Relaxed point defects in MgZr3O (Cmcm)

Each is one defect in a periodic cell, named by the atoms that it adds and removes. Nearby atoms may have rearranged, and its site needn't be the most stable one. Unless it was free, the lattice is the bulk crystal's, which may come from another functional.

One interstitial O atom (Mg14O15Zr42), relaxed in r2SCAN with the lattice free:
71
Lattice="0 0.004 9.4343 11.6256 5.9026 0.0025 23.2512 23.6104 0.01" pbc="T T T"
Zr 9.978 7.38 0.225
Zr 14.963 13.304 0.234
Zr 18.276 13.297 0.229
Zr 19.936 19.199 0.231
Zr 23.249 19.206 0.236
Zr 28.235 25.088 0.233
Zr 1.668 1.539 0.298
O 13.294 9.526 1.07
Zr 8.316 5.641 2.347
Zr 13.294 11.455 2.348
Mg 19.938 14.802 2.348
Mg 3.363 2.986 2.375
Mg 11.599 8.889 2.377
Zr 16.616 11.554 2.351
Mg 16.623 14.806 2.354
Zr 18.272 17.446 2.352
Zr 21.597 17.456 2.354
Mg 21.59 20.709 2.357
Mg 24.919 20.705 2.357
Zr 23.257 23.349 2.358
Zr 26.581 23.349 2.358
Mg 29.9 26.607 2.353
Zr 1.668 1.485 4.481
Zr 9.969 7.389 4.484
Zr 14.96 13.305 4.477
Zr 18.28 13.297 4.472
Zr 19.933 19.2 4.475
Zr 23.252 19.208 4.48
Zr 28.244 25.097 4.492
O 8.311 5.92 4.712
O 11.63 5.92 4.717
O 13.294 11.846 4.671
O 16.612 11.827 4.705
O 18.276 17.725 4.717
O 21.6 17.73 4.708
O 26.582 23.628 4.725
Zr 6.648 4.451 4.94
Zr 11.634 10.36 4.948
Zr 14.953 10.36 4.948
Zr 19.939 16.256 4.945
Zr 16.614 16.253 4.953
Zr 24.919 22.156 4.955
Zr 33.225 28.059 4.958
Mg 13.294 8.85 7.045
Mg 4.976 2.958 7.072
Zr 8.315 6.214 7.065
Zr 11.638 6.221 7.072
Mg 9.986 8.86 7.075
Zr 13.294 12.1 7.07
Zr 16.618 12.118 7.065
Mg 14.952 14.751 7.07
Mg 18.278 14.752 7.068
Zr 18.272 18.019 7.07
Zr 21.595 18.02 7.067
Mg 23.26 20.653 7.073
Zr 26.575 23.929 7.079
Mg 31.56 26.557 7.073
Zr 6.652 4.456 9.177
Zr 11.636 10.351 9.231
Zr 14.952 10.351 9.231
Zr 16.616 16.26 9.188
Zr 19.935 16.261 9.182
Zr 24.919 22.153 9.198
Zr 33.222 28.065 9.193
O 0.032 0.023 9.41
O 8.309 5.925 9.423
O 16.616 11.817 9.418
O 13.294 11.898 9.409
O 18.278 17.73 9.428
O 21.596 17.72 9.421
O 26.555 23.633 9.42
